Relaxed point defects in Y4Ga2O9 (P21/c)

Each is one defect in a periodic cell, named by the atoms that it adds and removes. Nearby atoms may have rearranged, and its site needn't be the most stable one. Unless it was free, the lattice is the bulk crystal's, which may come from another functional.

Ca in place of one Y atom (CaGa16O72Y31, charge +1), loosely relaxed in r2SCAN:
120
Lattice="-3.8695 0 -10.7663 7.3795 -10.5874 0.0032 -7.3795 -10.5874 -0.0032" pbc="T T T"
O -4.506 -13.4 -10.501
O -4.389 -2.875 -10.496
O -8.667 -13.393 -10.269
O -1.326 -13.394 -10.281
Y -6.588 -11.972 -10.16
Y 0.755 -11.898 -10.084
Y -2.987 -11.88 -9.925
Y -2.975 -1.262 -9.883
O 2.552 -10.553 -9.731
Ga 0.753 -6.958 -9.711
Ga -2.874 -17.58 -9.624
O -8.363 -10.667 -9.626
O -1.113 -10.643 -9.582
O -4.811 -10.512 -9.593
Ga -6.926 -7.116 -9.525
O -8.667 -7.876 -9.304
Ga -2.559 -7.131 -9.332
O -6.681 -15.833 -9.18
O -2.837 -15.838 -9.232
O -0.796 -7.864 -9.237
O -2.788 -5.367 -9.048
O -6.694 -5.425 -8.896
Y -4.718 -14.771 -8.595
Y -4.7 -4.22 -8.629
Y -1.105 -14.631 -8.397
Y -1.095 -4.027 -8.383
O -6.377 -13.279 -8.305
O 0.979 -13.332 -8.323
O 1.915 -7.59 -8.261
O -3.965 -18.186 -8.149
O -3.231 -13.255 -8.065
O -6.317 -8.101 -8.1
O -3.231 -2.673 -8.049
O -3.068 -8.049 -7.815
Y -8.229 -9.518 -7.709
Y -1.151 -9.512 -7.621
Ca 2.604 -9.687 -7.461
Y -4.754 -9.515 -7.492
O 0.637 -10.665 -7.121
O 4.667 -10.592 -7.086
O -6.559 -10.674 -6.895
O -2.889 -10.662 -6.908
Ga -6.681 -12.464 -6.688
Ga 0.635 -12.426 -6.738
O -1.149 -15.951 -6.56
O -1.056 -13.181 -6.589
O -1.022 -2.559 -6.586
O -4.691 -15.73 -6.482
Ga -2.756 -12.428 -6.498
O -1.054 -5.344 -6.532
O -4.667 -5.205 -6.534
Ga -2.699 -1.749 -6.542
Y -6.557 -6.53 -6.368
Y 0.873 -6.505 -6.182
Y -2.889 -6.589 -6.053
O -0.909 -18.679 -5.964
Y -2.949 -17.197 -6.01
O -0.704 -8.121 -5.888
O -5.069 -8.065 -5.665
O 2.343 -8.041 -5.641
O -6.226 -13.142 -5.071
O 1.165 -13.072 -5.125
O -3.061 -2.482 -4.901
O -3.073 -13.133 -4.845
Y -0.991 -14.544 -4.739
Y -1.001 -3.927 -4.718
Y 2.655 -14.609 -4.501
Y -4.727 -14.638 -4.379
Ga -1.186 -19.396 -4.285
O 0.796 -15.965 -4.307
O -2.86 -18.602 -4.186
O -2.795 -15.858 -4.244
Ga -1.124 -8.797 -4.217
O -2.802 -7.992 -4.232
O 0.794 -5.42 -4.209
O -2.796 -5.22 -4.21
Ga -4.491 -8.767 -4.084
Ga 2.833 -8.779 -4.053
O -1.038 -10.56 -3.778
O 2.77 -10.562 -3.787
O -4.582 -10.544 -3.765
O -8.439 -10.515 -3.648
Y -6.467 -11.663 -3.26
Y 0.9 -11.666 -3.245
Y -2.837 -11.792 -3.033
Y 4.495 -11.828 -3.007
O -0.738 -13.194 -2.929
O -0.777 -2.577 -2.919
O -0.662 -18.465 -2.782
O 2.43 -13.174 -2.681
O -5.005 -13.158 -2.646
O -0.679 -7.921 -2.635
O -4.817 -7.888 -2.487
Y -2.754 -17.143 -2.409
O 2.515 -7.903 -2.445
Y -2.775 -6.539 -2.37
Y 0.861 -16.98 -2.259
Y 0.856 -6.401 -2.114
O 2.806 -5.227 -1.772
O -1.015 -15.874 -1.655
O 2.796 -15.837 -1.708
O -1.029 -5.278 -1.626
Ga -1.109 -14.094 -1.357
O -2.79 -13.31 -1.262
Ga -1.098 -3.488 -1.34
Ga -4.473 -14.096 -1.157
Ga 2.919 -14.102 -1.162
O 4.603 -13.301 -1.169
O -6.403 -10.677 -1.167
O -2.787 -10.496 -1.174
O 4.501 -10.52 -1.166
O 0.917 -10.649 -1.144
Y -0.901 -19.979 -0.989
Y -0.897 -9.293 -0.792
Y -4.659 -9.256 -0.658
Y 2.749 -9.234 -0.61
O 4.826 -7.805 -0.526
O 0.638 -18.406 -0.409
O -2.683 -7.782 -0.413
O 0.797 -7.82 -0.179

Ca in place of one Y atom (CaGa16O72Y31, charge +3), loosely relaxed in r2SCAN:
120
Lattice="-3.8695 0 -10.7663 7.3795 -10.5874 0.0032 -7.3795 -10.5874 -0.0032" pbc="T T T"
O -4.455 -13.506 -10.456
O -4.537 -2.625 -10.453
O -1.33 -13.433 -10.253
O -8.713 -13.439 -10.235
Y -6.567 -11.959 -10.127
Y 0.562 -12.001 -10.071
Y -3.021 -11.894 -9.883
Y -2.876 -1.26 -9.854
Ga -2.865 -17.743 -9.663
Ga 0.744 -7.122 -9.652
O -8.341 -10.703 -9.637
O -1.169 -10.678 -9.612
O -4.818 -10.538 -9.613
O 2.91 -9.89 -9.634
Ga -6.911 -7.167 -9.547
O -8.649 -7.989 -9.388
O -0.879 -7.942 -9.337
Ga -2.62 -7.161 -9.336
O -2.815 -5.386 -9.057
O -6.733 -5.491 -8.865
O -4.233 -19.286 -8.841
O -6.642 -16.136 -8.756
Y -4.73 -4.225 -8.673
O -3.014 -16.324 -8.613
Y -4.752 -14.826 -8.529
O 0.887 -13.452 -8.354
O 1.866 -8.101 -8.398
Y -1.128 -14.694 -8.334
O -6.401 -13.358 -8.307
Y -1.106 -4.101 -8.341
O -3.19 -13.379 -8.062
O -6.321 -8.135 -8.103
O -3.266 -2.677 -8.053
O -3.046 -8.054 -7.777
Y -8.212 -9.541 -7.718
Y -1.128 -9.527 -7.66
O 0.695 -10.788 -7.454
Y -4.746 -9.524 -7.497
O 4.672 -10.611 -7.083
O -2.879 -10.728 -7.041
O -6.545 -10.723 -6.936
Ga 0.617 -12.469 -6.802
Ca 2.552 -9.805 -6.773
Ga -6.69 -12.507 -6.691
O -1.059 -13.19 -6.555
O -4.699 -5.151 -6.581
O -1.03 -2.611 -6.601
Ga -2.682 -1.77 -6.554
O -1.081 -15.892 -6.478
Ga -2.771 -12.465 -6.514
O -1.13 -5.358 -6.464
O -4.73 -15.652 -6.402
Y -6.564 -6.513 -6.393
Y 0.838 -6.42 -6.179
Y -2.992 -6.528 -6.067
O -0.954 -18.659 -6.027
Y -2.929 -17.05 -6.01
O -0.45 -8.281 -5.897
O -5.065 -8.035 -5.678
O 2.476 -7.853 -5.651
O 1.218 -12.925 -5.164
O -6.264 -13.113 -5.039
O -3.033 -2.42 -4.881
O -3.113 -13.078 -4.84
Y -0.97 -14.509 -4.678
Y -1.034 -3.908 -4.663
Y 2.652 -14.515 -4.564
Ga -1.186 -19.324 -4.332
O 0.847 -15.877 -4.33
Y -4.754 -14.593 -4.33
O -2.751 -7.954 -4.323
O -2.789 -15.772 -4.237
Ga -1.078 -8.742 -4.223
O 0.747 -5.386 -4.187
O -2.863 -5.168 -4.182
O -2.826 -18.496 -4.132
Ga -4.445 -8.723 -4.103
O 2.757 -10.45 -3.985
Ga 2.862 -8.63 -4.011
O -4.58 -10.482 -3.715
O -1.032 -10.48 -3.672
O -8.454 -10.397 -3.546
Y -6.466 -11.623 -3.262
Y 0.901 -11.607 -3.249
Y -2.835 -11.767 -3.023
Y 4.497 -11.773 -3.005
O -0.575 -18.381 -2.875
O -0.741 -13.108 -2.912
O -0.811 -2.491 -2.897
O 2.395 -13.151 -2.696
O -5.001 -13.083 -2.611
O -0.7 -7.829 -2.64
O -4.742 -7.832 -2.513
Y -2.738 -17.035 -2.389
O 2.493 -7.856 -2.402
Y -2.76 -6.498 -2.355
Y 0.927 -16.911 -2.318
Y 0.831 -6.341 -2.068
O 2.804 -5.169 -1.795
O -0.968 -15.809 -1.732
O 2.799 -15.854 -1.563
O -1.023 -5.169 -1.55
Ga -1.08 -14.047 -1.356
Ga -1.127 -3.374 -1.303
Y -0.881 -19.873 -1.223
Ga -4.475 -14.052 -1.151
Ga 2.881 -14.091 -1.184
O -2.777 -13.302 -1.21
O 4.538 -13.261 -1.199
O 0.951 -10.647 -1.153
O -2.793 -10.513 -1.156
O -6.448 -10.674 -1.134
O 4.555 -10.511 -1.082
Y -0.898 -9.307 -0.863
Y -4.624 -9.267 -0.725
Y 2.724 -9.226 -0.596
O 4.872 -7.739 -0.558
O 0.664 -18.333 -0.523
O -2.658 -7.798 -0.438
O 0.732 -7.822 -0.188

Ca in place of one Y atom (CaGa16O72Y31, atomic moments summing to 0.9 μB), relaxed in r2SCAN:
120
Lattice="-3.8695 0 -10.7663 7.3795 -10.5874 0.0032 -7.3795 -10.5874 -0.0032" pbc="T T T"
O -4.48 -13.413 -10.476
O -4.419 -2.833 -10.491
O -8.679 -13.392 -10.257
O -1.346 -13.428 -10.283
Y -6.603 -11.93 -10.107
Y 0.767 -11.901 -10.091
Y -2.964 -11.851 -9.894
Y -2.954 -1.262 -9.854
O -8.409 -10.651 -9.602
O -4.822 -10.501 -9.612
O 2.584 -10.502 -9.599
O -1.073 -7.87 -9.602
Ga -6.769 -7.07 -9.617
Ga 0.594 -7.071 -9.583
O -1.033 -10.723 -9.546
O -8.453 -7.871 -9.545
Ga -2.758 -17.689 -9.417
Ga -2.747 -7.102 -9.431
O -2.847 -15.915 -9.112
O -6.667 -5.339 -9.062
O -6.668 -15.945 -8.976
O -2.824 -5.336 -9.045
Y -4.712 -14.782 -8.595
Y -4.711 -4.199 -8.605
Y -1.105 -14.635 -8.398
Y -1.096 -4.042 -8.367
O -6.393 -13.287 -8.297
O 0.996 -13.293 -8.304
O -3.22 -13.264 -8.051
O -6.265 -7.99 -8.103
O 1.088 -8.021 -8.083
O -3.21 -2.684 -8.045
O -3.08 -8.015 -7.851
O -3.115 -18.587 -7.844
Y -1.004 -9.365 -7.768
Y -8.386 -9.357 -7.745
Y -4.765 -9.505 -7.527
Y 2.61 -9.509 -7.505
O 4.571 -10.629 -7.06
O -6.648 -10.623 -7.028
O -2.822 -10.61 -7.023
O 0.743 -10.631 -7.002
Ga -6.728 -12.398 -6.708
Ga 0.654 -12.409 -6.713
O -1.085 -15.944 -6.552
O -1.035 -13.168 -6.59
O -1.031 -2.578 -6.559
O -4.664 -15.786 -6.51
Ga -2.711 -12.355 -6.53
O -1.073 -5.349 -6.529
O -4.677 -5.203 -6.516
Ga -2.71 -1.776 -6.518
Y -6.53 -6.543 -6.304
Y 0.856 -6.541 -6.305
Y -2.877 -6.619 -6.065
Y -2.885 -17.227 -6.034
O -0.805 -18.67 -5.885
O -0.781 -8.089 -5.889
O -5.05 -8.096 -5.667
O 2.365 -8.078 -5.655
O -6.194 -13.069 -5.104
O 1.16 -13.101 -5.105
O -3.065 -13.088 -4.886
O -3.082 -2.496 -4.879
Y -0.987 -14.536 -4.73
Y -0.98 -3.961 -4.7
Y -4.721 -14.622 -4.471
Y 2.655 -14.63 -4.446
O 0.794 -15.978 -4.251
Ga -1.153 -8.814 -4.251
Ga -1.147 -19.407 -4.241
O -2.822 -18.598 -4.168
O -2.79 -15.816 -4.212
O -2.832 -8.003 -4.206
O 0.807 -5.376 -4.245
O -2.788 -5.231 -4.234
Ga -4.515 -8.771 -4.064
Ga 2.855 -8.754 -4.029
O -8.422 -10.572 -3.778
O -1.067 -10.558 -3.738
O -4.594 -10.545 -3.741
O 2.775 -10.531 -3.717
Y -6.474 -11.668 -3.247
Y 0.894 -11.668 -3.238
Y -2.858 -11.819 -3.024
Y 4.527 -11.809 -3.017
O -0.762 -13.185 -2.924
O -0.768 -2.569 -2.915
O -0.625 -18.52 -2.71
O -4.98 -13.179 -2.669
O 2.424 -13.154 -2.674
O -0.653 -7.911 -2.718
O -4.849 -7.882 -2.473
O 2.525 -7.819 -2.478
Y -2.801 -17.115 -2.376
Y -2.767 -6.538 -2.395
Y 0.851 -16.975 -2.175
Y 0.847 -6.383 -2.149
O 2.8 -15.81 -1.78
O -1.029 -15.844 -1.665
O -1.045 -5.235 -1.707
O 2.798 -5.235 -1.678
Ga -1.107 -14.065 -1.336
Ga -1.104 -3.468 -1.335
Ga -4.474 -14.086 -1.15
Ga 2.911 -14.095 -1.168
O -2.79 -13.293 -1.211
O 4.591 -13.292 -1.176
O 0.827 -10.756 -1.155
O -2.827 -10.516 -1.168
O 4.654 -10.539 -1.164
O -6.414 -10.674 -1.14
Y -0.868 -19.928 -0.878
Y -0.902 -9.326 -0.888
Ca 2.707 -9.312 -0.706
Y -4.625 -9.241 -0.658
O -2.587 -7.775 -0.511
O 4.975 -7.693 -0.456
O 0.639 -18.361 -0.281
O 0.463 -7.679 -0.248

Ca in place of one Y atom (CaGa16O72Y31, charge +2, atomic moments summing to 0.9 μB), loosely relaxed in r2SCAN:
120
Lattice="-3.8695 0 -10.7663 7.3795 -10.5874 0.0032 -7.3795 -10.5874 -0.0032" pbc="T T T"
O -4.496 -13.431 -10.464
O -4.391 -2.935 -10.523
O -8.591 -13.505 -10.26
O -1.347 -13.395 -10.268
Y -6.552 -11.966 -10.152
Y 0.563 -11.982 -10.093
Y -2.847 -1.446 -10.068
Y -3.034 -11.856 -9.871
O 2.487 -10.448 -9.739
O -8.333 -10.744 -9.616
O -1.153 -10.662 -9.583
O -4.838 -10.503 -9.567
Ga 0.958 -7.125 -9.578
Ga -3.178 -17.757 -9.517
Ga -7.093 -7.117 -9.475
Ga -2.485 -7.12 -9.292
O -3.663 -20.651 -9.217
O -8.837 -7.949 -9.236
O -0.725 -7.922 -9.21
O -2.77 -5.363 -8.967
O -2.873 -16.072 -8.877
O -6.66 -16.069 -8.761
O -6.744 -5.446 -8.826
O -4.834 -18.19 -8.669
Y -4.715 -14.823 -8.552
Y -4.712 -4.203 -8.62
Y -1.153 -14.654 -8.348
O -6.371 -13.311 -8.295
O 0.945 -13.339 -8.344
Y -1.042 -4.079 -8.33
O -3.216 -13.31 -8.05
O -6.39 -8.116 -8.096
O -3.316 -2.527 -8.081
O -3.047 -8.044 -7.793
Y -8.246 -9.55 -7.697
Y -1.167 -9.517 -7.601
Y -4.78 -9.482 -7.474
O 0.699 -10.653 -7.259
Ca 2.593 -9.505 -7.241
O -2.932 -10.689 -6.992
Ga 0.651 -12.395 -6.762
O -6.556 -10.679 -6.848
O 4.654 -10.474 -6.797
Ga -6.696 -12.471 -6.692
O -1.051 -13.116 -6.584
O -1.058 -2.539 -6.622
O -1.098 -15.864 -6.48
Ga -2.778 -12.429 -6.494
O -1.111 -5.307 -6.457
O -4.682 -5.151 -6.535
Ga -2.729 -1.706 -6.543
O -4.681 -15.647 -6.415
Y -6.567 -6.485 -6.367
Y 0.849 -6.381 -6.215
O -0.931 -18.625 -6.001
Y -2.913 -17.028 -5.985
Y -2.94 -6.544 -6.047
O -0.604 -8.127 -5.89
O -5.067 -8.012 -5.67
O 2.393 -7.899 -5.681
O -6.275 -13.141 -5.057
O 1.176 -12.988 -5.13
O -3.051 -2.446 -4.887
O -3.09 -13.086 -4.825
Y -0.952 -14.459 -4.712
Y -1.044 -3.895 -4.691
Y 2.642 -14.556 -4.504
Ga -1.215 -19.323 -4.336
O 0.813 -15.902 -4.279
Y -4.743 -14.607 -4.339
O -2.792 -7.968 -4.259
O -2.867 -18.507 -4.187
O -2.762 -15.771 -4.214
Ga -1.105 -8.752 -4.219
O 0.768 -5.392 -4.208
O -2.852 -5.19 -4.184
Ga -4.49 -8.736 -4.09
Ga 2.833 -8.685 -4.069
O -4.591 -10.516 -3.802
O -1.038 -10.531 -3.839
O 2.77 -10.474 -3.799
O -8.453 -10.381 -3.525
Y -6.478 -11.627 -3.307
Y 0.894 -11.588 -3.224
Y 4.477 -11.786 -3.001
Y -2.825 -11.718 -3.034
O -0.706 -13.131 -2.9
O -0.818 -2.504 -2.914
O -0.663 -18.362 -2.848
O 2.422 -13.114 -2.676
O -5.039 -13.09 -2.607
O -0.71 -7.914 -2.598
O -4.823 -7.879 -2.489
Y -2.754 -17.074 -2.389
O 2.5 -7.875 -2.442
Y -2.804 -6.532 -2.359
Y 0.878 -16.929 -2.238
Y 0.838 -6.384 -2.124
O 2.793 -5.182 -1.858
O 2.781 -15.818 -1.671
O -1.054 -5.257 -1.679
O -1.006 -15.839 -1.606
Ga -1.136 -3.477 -1.371
Ga -1.082 -14.053 -1.35
O -2.77 -13.276 -1.284
Y -0.904 -19.885 -1.228
Ga -4.429 -14.087 -1.198
Ga 2.882 -14.082 -1.176
O 4.569 -13.291 -1.167
O -6.447 -10.67 -1.185
O -2.788 -10.461 -1.162
O 0.889 -10.61 -1.115
O 4.532 -10.515 -1.096
Y -0.923 -9.242 -0.729
Y -4.705 -9.216 -0.608
Y 2.749 -9.185 -0.582
O 0.637 -18.4 -0.455
O 4.828 -7.766 -0.537
O -2.78 -7.753 -0.362
O 0.824 -7.772 -0.145

Ca in place of one Y atom (CaGa16O72Y31, charge -1), loosely relaxed in r2SCAN:
120
Lattice="-3.8695 0 -10.7663 7.3795 -10.5874 0.0032 -7.3795 -10.5874 -0.0032" pbc="T T T"
O -4.477 -13.414 -10.484
O -4.402 -2.848 -10.499
O -8.673 -13.387 -10.256
O -1.34 -13.427 -10.287
Y -6.604 -11.925 -10.113
Y 0.763 -11.9 -10.113
Y -2.963 -11.845 -9.912
Y -2.962 -1.262 -9.86
O -8.413 -10.652 -9.602
O -4.821 -10.503 -9.607
O 2.581 -10.505 -9.592
O -1.084 -7.863 -9.554
Ga -6.765 -7.069 -9.613
Ga 0.588 -7.081 -9.595
O -1.031 -10.723 -9.547
O -8.445 -7.87 -9.524
Ga -2.753 -17.691 -9.418
Ga -2.756 -7.107 -9.419
O -2.841 -15.914 -9.115
O -6.67 -5.33 -9.077
O -6.666 -15.951 -8.969
O -2.827 -5.337 -9.026
Y -4.711 -14.781 -8.604
Y -4.709 -4.198 -8.605
Y -1.102 -14.633 -8.398
Y -1.094 -4.05 -8.37
O -6.392 -13.284 -8.301
O 0.996 -13.289 -8.309
O -3.228 -13.254 -8.056
O -6.242 -7.976 -8.102
O 1.105 -8.019 -8.088
O -3.213 -2.68 -8.043
O -3.114 -18.585 -7.841
Y -1.01 -9.36 -7.768
O -3.101 -8.015 -7.836
Y -8.388 -9.355 -7.744
Y -4.767 -9.503 -7.519
Y 2.606 -9.506 -7.499
O 4.575 -10.63 -7.058
O -6.656 -10.623 -7.033
O -2.822 -10.603 -7
O 0.739 -10.629 -6.991
Ga -6.729 -12.398 -6.71
Ga 0.653 -12.409 -6.714
O -1.036 -13.169 -6.595
O -1.029 -2.583 -6.559
O -1.084 -15.944 -6.549
O -4.657 -15.78 -6.514
Ga -2.71 -12.354 -6.532
O -1.071 -5.347 -6.525
O -4.682 -5.2 -6.514
Ga -2.707 -1.778 -6.514
Y -6.525 -6.549 -6.3
Y 0.864 -6.541 -6.32
Y -2.875 -6.619 -6.07
Y -2.885 -17.23 -6.024
O -0.808 -18.669 -5.888
O -0.783 -8.077 -5.893
O -5.071 -8.109 -5.654
O 2.363 -8.075 -5.654
O -6.183 -13.059 -5.109
O 1.158 -13.107 -5.108
O -3.061 -13.088 -4.886
O -3.081 -2.503 -4.879
Y -0.986 -14.536 -4.724
Y -0.982 -3.969 -4.695
Y -4.72 -14.621 -4.477
Y 2.652 -14.631 -4.442
O 0.793 -15.981 -4.254
Ga -1.154 -8.814 -4.258
Ga -1.147 -19.413 -4.242
O -2.818 -18.601 -4.164
O -2.793 -15.82 -4.206
O -2.834 -8.005 -4.215
O 0.813 -5.375 -4.248
O -2.792 -5.235 -4.238
Ga -4.516 -8.772 -4.057
Ga 2.857 -8.753 -4.03
O -8.423 -10.587 -3.814
O -1.067 -10.566 -3.777
O -4.593 -10.547 -3.736
O 2.779 -10.535 -3.742
Y -6.476 -11.665 -3.238
Y 0.897 -11.658 -3.237
Y -2.852 -11.815 -3.026
Y 4.526 -11.807 -3.008
O -0.763 -13.172 -2.926
O -0.766 -2.568 -2.918
O -0.608 -18.538 -2.715
O -4.985 -13.187 -2.669
O 2.418 -13.154 -2.672
O -0.659 -7.921 -2.719
O -4.842 -7.881 -2.47
O 2.517 -7.818 -2.487
Y -2.765 -6.544 -2.398
Y -2.796 -17.132 -2.347
Y 0.841 -16.983 -2.168
Y 0.846 -6.397 -2.14
O 2.795 -15.813 -1.787
O -1.021 -15.838 -1.679
O -1.045 -5.238 -1.728
O 2.796 -5.242 -1.655
Ga -1.105 -14.065 -1.344
Ga -1.101 -3.476 -1.34
Ga 2.911 -14.1 -1.172
O -2.79 -13.292 -1.215
O 4.593 -13.313 -1.183
O 0.831 -10.748 -1.161
O 4.66 -10.556 -1.17
O -2.824 -10.509 -1.169
Ga -4.473 -14.088 -1.15
O -6.427 -10.669 -1.138
Y -0.896 -19.897 -0.856
Y -0.889 -9.311 -0.868
Ca 2.751 -9.27 -0.688
Y -4.637 -9.227 -0.649
O -2.596 -7.774 -0.51
O 4.934 -7.706 -0.465
O 0.654 -18.364 -0.281
O 0.452 -7.665 -0.24

One O vacancy (Ga16O71Y32, charge +2), loosely relaxed in r2SCAN:
119
Lattice="-3.8695 0 -10.7663 7.3795 -10.5874 0.0032 -7.3795 -10.5874 -0.0032" pbc="T T T"
O -4.469 -13.354 -10.478
O -4.455 -2.782 -10.474
O -1.327 -13.383 -10.267
O -8.671 -13.316 -10.256
Y -6.611 -11.908 -10.114
Y 0.783 -11.923 -10.088
Y -2.968 -11.834 -9.848
Y -2.963 -1.226 -9.845
O -8.433 -10.456 -9.662
O -4.833 -10.472 -9.652
Ga -6.603 -7.035 -9.681
O -1.028 -10.651 -9.605
O 2.578 -10.466 -9.613
O -1.084 -7.884 -9.585
Ga 0.588 -7.059 -9.608
Ga -2.911 -17.674 -9.449
Ga -2.758 -7.095 -9.44
O -2.842 -15.926 -9.215
O -6.682 -15.908 -9.09
O -6.66 -5.364 -9.08
O -2.828 -5.326 -9.086
Y -4.736 -14.777 -8.628
Y -4.696 -4.177 -8.612
Y -1.118 -14.599 -8.391
Y -1.092 -4.047 -8.401
O -6.376 -13.288 -8.31
O 0.966 -13.323 -8.304
O -6.59 -8.062 -8.194
O -3.186 -13.322 -8.068
O 1.18 -7.953 -8.111
O -3.217 -2.686 -8.049
O -2.862 -18.622 -7.928
O -3.143 -7.994 -7.866
Y -1.021 -9.367 -7.758
Y -8.383 -9.499 -7.615
Y -4.794 -9.497 -7.604
Y 2.61 -9.507 -7.524
O -2.873 -10.647 -7.147
O 0.754 -10.633 -7.078
O -6.608 -10.667 -6.998
O 4.535 -10.662 -7.041
Ga -6.704 -12.448 -6.706
Ga 0.659 -12.405 -6.722
O -1.091 -15.938 -6.572
O -1.039 -13.135 -6.579
Ga -2.735 -12.371 -6.555
O -1.051 -5.365 -6.557
O -1.03 -2.578 -6.583
O -4.639 -15.809 -6.536
O -4.701 -5.225 -6.53
Ga -2.727 -1.814 -6.511
Y 0.882 -6.554 -6.28
Y -6.57 -6.544 -6.279
Y -2.879 -6.591 -6.097
Y -2.859 -17.233 -5.979
O -0.727 -8.132 -5.89
O -0.82 -18.69 -5.827
O -5.123 -8.164 -5.745
O 2.47 -8.073 -5.686
O -6.203 -13.099 -5.092
O 1.175 -13.072 -5.11
O -3.103 -13.05 -4.902
O -3.066 -2.512 -4.865
Y -0.981 -14.519 -4.739
Y -0.979 -3.966 -4.724
Y -4.717 -14.638 -4.462
Y 2.656 -14.622 -4.453
O 0.783 -15.972 -4.261
O -2.855 -8.016 -4.302
Ga -1.137 -19.377 -4.156
O -2.767 -15.801 -4.197
Ga -1.167 -8.792 -4.24
O 0.81 -5.397 -4.231
O -2.79 -5.236 -4.248
O -2.808 -18.559 -4.074
Ga -4.543 -8.753 -4.13
Ga 2.884 -8.742 -4.024
O -8.43 -10.542 -3.675
O 2.788 -10.518 -3.715
O -1.042 -10.513 -3.65
O -4.619 -10.439 -3.434
Y -6.503 -11.72 -3.243
Y 0.913 -11.66 -3.248
Y -2.834 -11.864 -3.011
Y 4.518 -11.819 -3.008
O -0.761 -13.18 -2.923
O -0.768 -2.622 -2.913
O -4.954 -13.186 -2.674
O 2.414 -13.148 -2.677
O -0.758 -7.851 -2.693
O -0.588 -18.492 -2.636
O -4.848 -7.789 -2.578
O 2.467 -7.873 -2.437
Y -2.801 -6.526 -2.43
Y -2.762 -17.071 -2.31
Y 0.884 -16.927 -2.184
Y 0.806 -6.365 -2.125
O 2.806 -15.776 -1.765
O 2.78 -5.239 -1.654
O -0.989 -15.845 -1.582
O -1.09 -5.268 -1.58
Ga -1.089 -14.058 -1.32
Ga -1.124 -3.478 -1.309
Ga 2.906 -14.063 -1.157
O -2.784 -13.318 -1.198
O 4.587 -13.267 -1.183
O -6.503 -10.763 -1.154
O -2.771 -10.579 -1.179
Ga -4.476 -14.083 -1.134
O 0.947 -10.653 -1.133
O 4.571 -10.502 -1.15
Y -4.675 -9.437 -1.004
Y -0.896 -9.364 -0.953
Y -0.9 -19.94 -0.895
Y 2.757 -9.278 -0.678
O -2.86 -7.853 -0.477
O 4.901 -7.765 -0.467
O 0.955 -18.499 -0.25
O 0.439 -7.731 -0.234

One O vacancy (Ga16O71Y32, charge +1, atomic moments summing to 0.7 μB), loosely relaxed in r2SCAN:
119
Lattice="-3.8695 0 -10.7663 7.3795 -10.5874 0.0032 -7.3795 -10.5874 -0.0032" pbc="T T T"
O -4.451 -13.367 -10.488
O -4.448 -2.798 -10.479
O -1.317 -13.373 -10.263
O -8.675 -13.323 -10.258
Y -6.612 -11.912 -10.107
Y 0.779 -11.918 -10.093
Y -2.969 -11.83 -9.84
Y -2.969 -1.234 -9.835
O -8.432 -10.481 -9.656
O -1.026 -10.646 -9.61
O -4.836 -10.486 -9.642
O 2.571 -10.478 -9.613
O -1.084 -7.883 -9.581
Ga -7.061 -7.063 -9.62
Ga 0.591 -7.063 -9.603
Ga -2.458 -17.677 -9.464
Ga -2.762 -7.101 -9.442
O -2.815 -15.927 -9.18
O -6.681 -15.918 -9.074
O -2.826 -5.332 -9.088
O -6.685 -5.394 -8.974
Y -4.703 -14.821 -8.646
Y -4.719 -4.217 -8.622
Y -1.114 -14.606 -8.382
Y -1.095 -4.053 -8.399
O -6.371 -13.308 -8.318
O 0.984 -13.308 -8.306
O -6.575 -8.096 -8.168
O -3.202 -13.314 -8.064
O 1.123 -7.978 -8.095
O -3.221 -2.715 -8.055
O -2.863 -18.625 -7.927
O -3.133 -7.992 -7.861
Y -1.001 -9.358 -7.757
Y -8.383 -9.492 -7.609
Y -4.81 -9.476 -7.61
Y 2.641 -9.473 -7.557
O -2.868 -10.641 -7.155
O 4.528 -10.683 -7.06
O 0.777 -10.625 -7.076
O -6.602 -10.681 -6.999
Ga -6.698 -12.462 -6.717
Ga 0.671 -12.398 -6.72
O -1.033 -13.127 -6.576
Ga -2.731 -12.363 -6.557
O -1.058 -5.365 -6.551
O -1.03 -2.586 -6.587
O -1.098 -15.928 -6.55
O -4.651 -15.803 -6.532
O -4.687 -5.214 -6.52
Ga -2.736 -1.831 -6.519
Y 0.876 -6.55 -6.286
Y -6.565 -6.534 -6.338
Y -2.887 -6.592 -6.087
Y -2.861 -17.235 -6.02
O -0.733 -8.123 -5.879
O -0.803 -18.679 -5.827
O -5.108 -8.142 -5.744
O 2.464 -8.069 -5.698
O -6.21 -13.1 -5.093
O 1.177 -13.073 -5.105
O -3.107 -13.043 -4.904
O -3.067 -2.514 -4.864
Y -0.978 -14.529 -4.735
Y -0.984 -3.966 -4.719
Y -4.715 -14.632 -4.479
Y 2.653 -14.631 -4.437
O 0.785 -15.97 -4.258
O -2.855 -8.011 -4.285
Ga -1.133 -19.374 -4.165
O -2.78 -15.8 -4.202
Ga -1.172 -8.796 -4.234
O 0.812 -5.398 -4.237
O -2.788 -5.239 -4.235
O -2.807 -18.56 -4.101
Ga -4.546 -8.744 -4.129
Ga 2.887 -8.742 -4.042
O -8.431 -10.55 -3.726
O -1.054 -10.532 -3.698
O 2.785 -10.515 -3.714
O -4.62 -10.439 -3.454
Y -6.505 -11.707 -3.25
Y 0.904 -11.648 -3.24
Y -2.834 -11.855 -3.016
Y 4.522 -11.809 -3.01
O -0.765 -13.17 -2.925
O -0.772 -2.603 -2.919
O -4.961 -13.184 -2.677
O 2.409 -13.136 -2.669
O -0.756 -7.867 -2.682
O -0.603 -18.498 -2.634
O -4.855 -7.79 -2.575
O 2.481 -7.867 -2.459
Y -2.795 -6.535 -2.4
Y -2.767 -17.08 -2.327
Y 0.872 -16.941 -2.158
Y 0.815 -6.374 -2.135
O 2.799 -15.77 -1.767
O 2.78 -5.24 -1.655
O -1.006 -15.838 -1.613
O -1.068 -5.253 -1.63
Ga -1.092 -14.055 -1.327
Ga -1.116 -3.471 -1.32
Ga 2.903 -14.057 -1.154
O -2.786 -13.314 -1.196
O 4.589 -13.269 -1.187
O -6.503 -10.758 -1.155
O -2.774 -10.578 -1.178
O 4.58 -10.491 -1.153
Ga -4.478 -14.082 -1.141
O 0.923 -10.64 -1.13
Y -4.676 -9.414 -0.975
Y -0.929 -9.315 -0.884
Y -0.879 -19.899 -0.843
Y 2.741 -9.263 -0.679
O -2.834 -7.838 -0.466
O 4.877 -7.759 -0.473
O 0.926 -18.489 -0.258
O 0.519 -7.746 -0.265
